Relaxed point defects in W2N (P63/mmc)

Each is one defect in a periodic cell, named by the atoms that it adds and removes. Nearby atoms may have rearranged, and its site needn't be the most stable one. Unless it was free, the lattice is the bulk crystal's, which may come from another functional.

One N vacancy (N23W48), relaxed in r2SCAN:
71
Lattice="-8.5512 -4.9371 0 8.5512 -4.9371 0 0 0 10.3302" pbc="T T T"
W -1.419 -9.048 1.162
W 1.419 -9.048 1.162
W -5.695 -6.581 1.155
W -2.84 -6.589 1.159
W 0 -6.59 1.162
W 2.84 -6.589 1.159
W 5.695 -6.581 1.155
W -4.274 -4.12 1.155
W -1.421 -4.11 1.155
W 1.421 -4.11 1.155
W 4.274 -4.12 1.155
W 0 -1.634 1.159
N -2.836 -8.234 2.583
N 2.836 -8.234 2.583
N -4.276 -5.76 2.583
N -1.413 -5.769 2.583
N 1.413 -5.769 2.583
N 4.276 -5.76 2.583
N -7.128 -5.745 2.583
N 7.128 -5.745 2.583
N -2.85 -3.291 2.583
N 0 -3.292 2.583
N 2.85 -3.291 2.583
W -1.419 -9.048 4.003
W 1.419 -9.048 4.003
W -5.695 -6.581 4.01
W -2.84 -6.589 4.006
W 0 -6.59 4.003
W 2.84 -6.589 4.006
W 5.695 -6.581 4.01
W -4.274 -4.12 4.01
W -1.421 -4.11 4.01
W 1.421 -4.11 4.01
W 4.274 -4.12 4.01
W 0 -1.634 4.006
W 0 -8.228 6.345
W -7.121 -5.752 6.318
W -4.271 -5.763 6.322
W -1.416 -5.76 6.318
W 1.416 -5.76 6.318
W 4.271 -5.763 6.322
W 7.121 -5.752 6.318
W -5.706 -3.299 6.318
W -2.85 -3.291 6.316
W 0 -3.286 6.322
W 2.85 -3.291 6.316
W 5.706 -3.299 6.318
N -2.834 -6.592 7.748
N 0 -6.578 7.748
N 2.834 -6.592 7.748
N -7.122 -4.116 7.748
N -4.273 -4.115 7.748
N -1.426 -4.111 7.748
N 1.426 -4.111 7.748
N 4.273 -4.115 7.748
N 7.122 -4.116 7.748
N -2.853 -1.648 7.748
N 0 -1.627 7.748
N 2.853 -1.648 7.748
W 0 -8.228 9.151
W -7.121 -5.752 9.178
W -4.271 -5.763 9.173
W -1.416 -5.76 9.178
W 1.416 -5.76 9.178
W 4.271 -5.763 9.173
W 7.121 -5.752 9.178
W -5.706 -3.299 9.178
W -2.85 -3.291 9.179
W 0 -3.286 9.173
W 2.85 -3.291 9.179
W 5.706 -3.299 9.178
